Relaxed point defects in KLi3In4Te8 (P-4)

Each is one defect in a periodic cell, named by the atoms that it adds and removes. Nearby atoms may have rearranged, and its site needn't be the most stable one. Unless it was free, the lattice is the bulk crystal's, which may come from another functional.

In in place of one Li atom (In13K3Li8Te24, charge +2), relaxed in r2SCAN+rVV10:
48
Lattice="6.8136 6.8136 0 0 6.8136 -12.2835 -6.8136 13.6272 0" pbc="T T T"
K 0.383 14.247 -11.978
K -0.224 26.502 -11.943
Te 1.58 8.555 -10.756
Te -1.604 11.934 -10.733
Te -1.921 18.669 -10.693
Te 1.84 22.126 -10.738
Te 4.462 11.344 -10.09
Te 2.296 16.003 -10.102
In -3.431 20.494 -9.193
In -0.029 10.22 -9.091
In -3.419 13.603 -9.142
In 3.388 13.679 -9.096
Li -0.172 17.22 -9.055
Li 0.135 23.652 -9.146
Te -5.133 18.752 -7.814
Te -1.71 15.291 -7.703
Te -1.702 22.099 -7.698
Te 1.691 18.796 -7.612
Te 1.593 11.994 -7.489
Te -1.631 8.469 -7.436
Li -3.396 17.094 -6.268
Li 3.456 10.157 -6.175
In -0.008 20.483 -6.159
In 0.169 6.684 -6.088
Li -3.506 10.32 -5.965
In -0.198 13.655 -6.025
Te -5.145 15.425 -4.765
Te 1.752 8.463 -4.671
Te 5.127 11.934 -4.716
Te -1.708 18.793 -4.73
Te 1.564 15.29 -4.605
Te -1.702 11.939 -4.453
In -0.006 3.422 -3.215
In 0.026 10.101 -3.168
Li 3.426 13.638 -3.249
Li -3.504 13.799 -3.19
In -0.084 17.112 -3.195
Li 3.518 6.855 -3.145
Te 2.155 11.503 -1.925
Te -4.933 11.786 -1.859
Te 1.636 5.198 -1.764
Te -1.848 8.576 -1.751
Te -2.024 15.675 -1.719
Te 5.323 8.454 -1.615
K 0.017 13.476 -0.534
In 3.126 3.58 -0.102
In 3.697 10.091 -0.093
In -3.439 10.195 -0.099

In in place of one Li atom (In13K3Li8Te24, charge +1, atomic moments summing to 0.6 μB), relaxed in r2SCAN+rVV10:
48
Lattice="6.8136 6.8136 0 0 6.8136 -12.2835 -6.8136 13.6272 0" pbc="T T T"
K 0.367 14.237 -12.011
K -0.259 26.51 -11.923
Te 1.704 8.432 -10.823
Te -1.734 12.043 -10.798
Te -1.825 18.586 -10.702
Te 1.765 22.214 -10.749
Te 4.448 11.362 -10.056
Te 2.279 15.967 -10.113
In -3.364 20.446 -9.26
In -3.479 13.645 -9.203
In -0.017 10.222 -9.098
Li 0.075 23.702 -9.135
In 3.382 13.688 -8.985
Li -0.126 17.16 -9.037
Te -5.096 18.737 -7.83
Te -1.747 15.294 -7.706
Te -1.695 22.078 -7.702
Te 1.679 18.814 -7.624
Te -1.691 8.397 -7.355
Te 1.66 12.072 -7.4
Li 3.455 10.153 -6.164
Li -3.397 17.097 -6.237
In 0.001 20.491 -6.152
In 0.149 6.64 -6.113
In -0.179 13.692 -6.035
Li 3.31 17.115 -6.006
Te 1.727 8.436 -4.692
Te 5.166 11.866 -4.685
Te -5.129 15.407 -4.729
Te -1.71 18.822 -4.704
Te 1.553 15.341 -4.587
Te -1.722 11.956 -4.505
Li 3.425 13.629 -3.312
In 0.015 3.389 -3.154
In -0.014 10.1 -3.232
Li -3.463 13.798 -3.178
In -0.058 17.162 -3.177
Li 3.501 6.876 -3.124
Te 2.126 11.486 -2.011
Te -1.872 8.573 -1.792
Te -4.926 11.846 -1.823
Te 1.681 5.158 -1.723
Te -1.973 15.691 -1.732
Te 5.278 8.476 -1.562
K 0.049 13.47 -0.554
In 3.168 3.522 -0.059
In -3.432 10.2 -0.112
In 3.64 10.159 -0.081
